Relaxed surfaces of YTaO4 (I41/amd)

Miller indices refer to the conventional cell with roughly a = 7.3 Å, c = 6.5 Å. A slab's termination, or an adsorbate's site, needn't be the most stable one. Unless it was free, the lattice is the bulk crystal's, which may come from another functional.

A (101) slab (24 O, 6 Ta and 6 Y atoms), relaxed in r2SCAN:
36
Lattice="6.1163 0 0 -1.8185 5.8397 0 0 0 28.7996" pbc="T T F"
O 3.135 2.59 7.842
O -1.21 4.996 7.842
Y 1.595 1.077 8.039
O 1.611 5.566 8.401
O -0.073 2.304 8.691
Ta 4.546 3.406 8.688
Ta 1.53 5.626 10.199
O 1.833 0.902 10.269
O 4.398 3.516 10.555
O 4.898 0.403 10.99
O 1.402 3.963 10.99
Y 0.217 2.091 11.355
Y 3.378 4.266 12.49
O 0.6 0.069 12.955
O 2.262 2.326 12.955
O -0.865 2.888 13.147
O 1.769 5.45 13.606
Ta 2.116 0.693 13.793
Ta 5.158 2.956 15.007
O 3.686 4.039 15.193
O 2.023 0.762 15.652
O 5.012 1.323 15.845
O 0.557 3.581 15.845
Y 2.077 5.223 16.31
Y 0.94 1.559 17.445
O 2.375 3.247 17.809
O 4.053 5.526 17.809
O 2.876 0.134 18.245
O -0.675 2.748 18.53
Ta 3.926 3.863 18.6
Ta 2.727 0.243 20.112
O 1.23 1.345 20.108
O 3.844 3.923 20.398
Y -0.437 2.573 20.761
O 4.138 1.06 20.957
O 0.549 4.493 20.957

A (310) slab (40 O, 10 Ta and 10 Y atoms), relaxed in r2SCAN with the first 26 atoms held:
60
Lattice="6.6701 0 0 -3.335 11.4645 0 0 0 28.2697" pbc="T T F"
O 2.037 0.394 11.711
O 1.298 11.071 11.973
O 2.965 5.864 12.236
Y -0.834 9.745 12.415
Ta 2.501 9.745 12.415
O -0.37 2.162 12.595
O 1.298 8.419 12.857
O -1.298 7.631 13.12
O 3.705 2.424 13.382
Y 0.834 6.305 13.562
Ta 4.169 6.305 13.562
O 3.705 10.187 13.741
O -1.298 4.98 14.004
O 1.298 4.192 14.266
O -0.37 10.449 14.529
Y -0.834 2.866 14.708
Ta 2.501 2.866 14.708
O 2.965 6.747 14.887
O 1.298 1.54 15.15
O 5.372 0.753 15.413
O 0.37 7.01 15.675
Y -2.501 10.891 15.855
Ta 0.834 10.891 15.855
O 3.705 3.308 16.034
O 2.037 9.565 16.296
O -2.037 8.778 16.559
O -0.78 8.388 7.822
O 2.209 9.601 8.335
O 0.472 4.663 8.928
Ta 0.752 8.59 8.863
Y 4.013 8.459 9.04
O 1.868 7.142 9.309
O 4.482 6.355 9.557
O 6.127 1.234 10.073
Ta -0.852 5.116 10.072
Y 2.389 5.135 10.196
O -0.147 9.157 10.37
O 4.609 3.771 10.48
O 2.071 2.955 10.701
O 3.74 9.262 11.101
Ta 0.787 1.689 11.221
Y 4.204 1.725 11.337
O 0.29 5.572 11.475
O -0.29 3.6 16.794
Y 2.466 7.446 16.933
Ta -0.787 7.483 17.049
O -0.405 11.374 17.169
O 4.599 6.217 17.569
O 2.061 5.401 17.79
O 0.147 0.015 17.9
Y 4.281 4.036 18.074
Ta 0.852 4.055 18.197
O 0.543 7.937 18.196
O 2.188 2.817 18.713
O 4.803 2.029 18.96
Y 2.657 0.712 19.23
O -0.472 4.509 19.342
Ta 5.919 0.581 19.407
O 1.126 11.035 19.935
O 0.78 0.783 20.448
